Relaxed crystal structures

NaBrO2 (P21/c), relaxed in r2SCAN:
{"group": "P2_1/c", "cell": {"a": 4.322, "b": 11.197, "c": 6.32, "beta": 118.27}, "sites": [["Na", "4e", 0.1194, 0.1541, 0.1084], ["Br", "4e", 0.3741, 0.0806, 0.7], ["O", "4e", 0.2123, 0.5442, 0.7633], ["O", "4e", 0.4624, 0.1956, 0.9073]]}

Pr3BiO4Br4 (Pmm2), relaxed in r2SCAN:
{"group": "Pmm2", "cell": {"a": 4.025, "b": 8.047, "c": 8.166}, "sites": [["Pr", "1a", 0, 0, 0], ["Pr", "2h", 0.5, 0.2489, 0.3068], ["Bi", "1b", 0, 0.5, 0.0153], ["O", "1c", 0.5, 0, 0.1571], ["O", "1d", 0.5, 0.5, 0.1514], ["O", "2g", 0, 0.2588, 0.1544], ["Br", "1a", 0, 0, 0.4928], ["Br", "1b", 0, 0.5, 0.4971], ["Br", "2h", 0.5, 0.236, 0.8078]]}

Pr3BiO4Br4 (P4mm), relaxed in r2SCAN:
{"group": "P4mm", "cell": {"a": 5.695, "c": 8.08}, "sites": [["Pr", "1a", 0, 0, 0], ["Bi", "1b", 0.5, 0.5, 0.0215], ["Pr", "2c", 0.5, 0, 0.3126], ["O", "4d", 0.2525, 0.2525, 0.1586], ["Br", "1a", 0, 0, 0.501], ["Br", "1b", 0.5, 0.5, 0.5025], ["Br", "2c", 0.5, 0, 0.8097]]}

TbOBr (P4/nmm), relaxed in r2SCAN:
{"group": "P4/nmm", "origin": 2, "cell": {"a": 3.848, "c": 8.569}, "sites": [["Tb", "2c", 0.25, 0.25, 0.133], ["O", "2a", 0.75, 0.25, 0], ["Br", "2c", 0.25, 0.25, 0.675]]}

NaBi3O4Br2 (Cmcm), relaxed in r2SCAN:
{"group": "Cmcm", "cell": {"a": 5.583, "b": 12.708, "c": 11.114}, "sites": [["Na", "4c", 0, 0.3447, 0.25], ["Bi", "4c", 0, 0.6615, 0.25], ["Bi", "8f", 0, 0.1624, 0.4975], ["O", "16h", 0.2603, 0.2471, 0.3792], ["Br", "4c", 0, -0.001, 0.25], ["Br", "4b", 0, 0.5, 0]]}
